Relaxed surfaces of AlPrLi2O4 (I-42m)

Miller indices refer to the conventional cell with roughly a = 5.1 Å, c = 6.5 Å. A slab's termination, or an adsorbate's site, needn't be the most stable one. Unless it was free, the lattice is the bulk crystal's, which may come from another functional.

A (001) slab (4 Al, 8 Li, 16 O and 4 Pr atoms), relaxed in r2SCAN:
32
Lattice="5.1839 0 0 0 5.1839 0 0 0 28.6548" pbc="T T F"
Li 0 2.592 7.665
O 4.25 1.269 8.464
O 0.934 3.915 8.464
Al 0 0 9.308
Pr 2.592 2.592 9.544
O 1.066 0.965 10.387
O 4.118 4.219 10.387
Li 0 2.592 10.948
Li 2.592 0 11.051
O 3.63 1.596 11.698
O 1.554 3.588 11.698
Pr 0 0 12.648
Al 2.592 2.592 12.735
O 1.561 1.537 13.703
O 3.623 3.647 13.703
Li 2.592 0 14.345
Li 0 2.592 14.31
O 4.153 1.055 14.952
O 1.031 4.129 14.952
Al 0 0 15.919
Pr 2.592 2.592 16.007
O 1.038 0.996 16.957
O 4.146 4.188 16.957
Li 0 2.592 17.603
Li 2.592 0 17.707
O 3.658 1.627 18.268
O 1.526 3.557 18.268
Pr 0 0 19.111
Al 2.592 2.592 19.347
O 1.658 1.323 20.191
O 3.526 3.861 20.191
Li 2.592 0 20.99

A (001) slab (4 Al, 8 Li, 16 O and 4 Pr atoms), relaxed in r2SCAN with the first 12 atoms held:
32
Lattice="5.1839 0 0 0 5.1839 0 0 0 28.0213" pbc="T T F"
O 4.152 1.032 11.687
O 1.032 4.152 11.687
Al 0 0 12.691
Pr 2.592 2.592 12.691
O 1.032 1.032 13.694
O 4.152 4.152 13.694
Li 2.592 0 14.327
Li 0 2.592 14.327
O 3.624 1.56 14.961
O 1.56 3.624 14.961
Pr 0 0 15.964
Al 2.592 2.592 15.964
Li 2.592 0 7.54
Li 0 2.592 7.54
O 3.697 1.487 8.32
O 1.487 3.697 8.32
Al 2.592 2.592 9.24
Pr 0 0 9.571
O 1.569 1.569 10.272
O 3.615 3.615 10.272
Li 2.592 0 11.077
Li 0 2.592 11.077
O 1.545 1.545 16.884
O 3.639 3.639 16.884
Li 2.592 0 17.684
Li 0 2.592 17.684
O 4.154 1.03 18.151
O 1.03 4.154 18.151
Al 0 0 19.218
Pr 2.592 2.592 19.235
O 1.098 1.098 20.019
O 4.086 4.086 20.019

A (102) slab (8 Al, 16 Li, 32 O and 8 Pr atoms), relaxed in r2SCAN:
64
Lattice="5.1839 0 0 0 12.2621 0 0 0 25.8425" pbc="T T F"
Li 4.836 0.357 7.943
O 4.079 1.975 8.062
Li 4.975 6.383 8.081
O 3.573 11.324 8.115
O 3.814 7.881 8.171
Pr 5.089 9.708 8.227
O 4.128 4.924 8.658
Li 2.273 4.653 8.785
Al 4.652 3.329 8.918
O 1.406 6.265 9.177
O 0.935 11.731 9.346
Al 2.648 7.478 9.43
Li 2.565 10.491 9.418
Pr 2.543 1.167 9.511
O 1.118 3.161 9.464
O 1.642 8.919 9.821
O 4.246 9.949 10.552
O 3.849 3.225 10.702
Li 0.083 8.296 10.835
Al 0.04 11.388 10.846
Pr 0.091 5.39 10.902
O 3.634 7.144 10.904
Li 0.112 2.056 10.97
O 4.18 0.485 11.213
O 1.658 1.631 11.921
Al 2.726 3.031 12.104
Pr 2.662 9.184 12.186
O 1.134 11.069 12.191
Li 2.708 6.15 12.275
O 1.123 7.336 12.302
Li 2.676 12.253 12.308
O 1.749 4.459 12.457
O 4.341 5.586 13.385
O 3.715 2.708 13.541
Li 0.084 10.054 13.534
Li 0.116 3.895 13.567
Pr 0.07 0.86 13.657
Al 0.134 7.014 13.738
O 3.726 11.238 13.651
O 4.25 8.414 13.922
O 1.588 9.559 14.629
O 1.042 2.9 14.939
Pr 2.683 4.655 14.94
Li 2.704 7.988 14.872
Li 2.675 1.748 15.008
Al 2.632 10.918 14.997
O 1.257 6.82 15.14
O 1.654 0.096 15.291
O 4.234 1.125 16.022
Pr 5.135 8.878 16.331
Al 0.056 2.566 16.412
O 3.71 6.884 16.379
Li 5.157 11.815 16.425
O 3.527 10.576 16.496
O 3.998 3.78 16.666
Al 2.06 6.716 16.924
Li 4.864 5.392 17.057
O 1.537 5.12 17.185
Pr 2.497 0.337 17.615
O 1.222 2.163 17.671
O 0.981 10.983 17.727
Li 2.383 3.661 17.762
O 1.487 8.069 17.781
Li 2.244 9.688 17.9
